Relaxed crystal structures

YSe2S (Cmcm), relaxed in HSE06+D3:
{"group": "Cmcm", "cell": {"a": 3.766, "b": 23.111, "c": 3.792}, "sites": [["Y", "4c", 0, 0.1743, 0.25], ["Se", "4c", 0, 0.5717, 0.25], ["Se", "4c", 0, 0.9283, 0.25], ["S", "4c", 0, 0.2952, 0.25]]}

SiSeS (P21/c), relaxed in HSE06+D3:
{"group": "P2_1/c", "cell": {"a": 6.504, "b": 7.553, "c": 6.096, "beta": 107.16}, "sites": [["Si", "4e", 0.1283, 0.1318, 0.1265], ["Se", "4e", 0.2709, 0.1244, 0.5142], ["S", "4e", 0.2127, 0.6157, 0.5088]]}

SiSeS (P21/c), relaxed in HSE06+D3:
{"group": "P2_1/c", "cell": {"a": 6.173, "b": 7.973, "c": 5.807, "beta": 102.21}, "sites": [["Si", "4e", 0.1247, 0.1387, 0.1244], ["Se", "4e", 0.246, 0.6107, 0.5101], ["S", "4e", 0.2505, 0.1404, 0.4953]]}

ScGeSe3 (R-3), relaxed in HSE06+D3:
{"group": "R-3", "cell": {"a": 6.485, "c": 19.323}, "sites": [["Sc", "6c", 0, 0, 0.3339], ["Ge", "6c", 0, 0, 0.0605], ["Se", "18f", -0.0013, 0.3518, 0.0892]]}

Bi2Ge2Se5 (P-3m1), relaxed in HSE06+D3:
{"group": "P-3m1", "cell": {"a": 4.011, "c": 15.882}, "sites": [["Bi", "2c", 0, 0, 0.3191], ["Ge", "2d", "1/3", "2/3", 0.0986], ["Se", "1a", 0, 0, 0], ["Se", "2d", "1/3", "2/3", 0.4191], ["Se", "2d", "1/3", "2/3", 0.8047]]}
